Relaxed crystal structures

HfPd8 (I4/mmm), relaxed in r2SCAN:
{"group": "I4/mmm", "cell": {"a": 8.353, "c": 3.953}, "sites": [["Hf", "2a", 0, 0, 0], ["Pd", "8h", 0.3341, 0.3341, 0], ["Pd", "8i", 0.3315, 0, 0]]}

HfPd5Al2 (I4/mmm), relaxed in r2SCAN:
{"group": "I4/mmm", "cell": {"a": 4.054, "c": 14.558}, "sites": [["Hf", "2a", 0, 0, 0], ["Pd", "2b", 0, 0, 0.5], ["Pd", "8g", 0, 0.5, 0.1372], ["Al", "4e", 0, 0, 0.2538]]}

HfPd4Al (I4/mmm), relaxed in r2SCAN:
{"group": "I4/mmm", "cell": {"a": 4.001, "c": 22.796}, "sites": [["Hf", "4e", 0, 0, 0.0871], ["Pd", "4e", 0, 0, 0.4141], ["Pd", "4c", 0, 0.5, 0], ["Pd", "8g", 0, 0.5, 0.1754], ["Al", "4e", 0, 0, 0.2526]]}
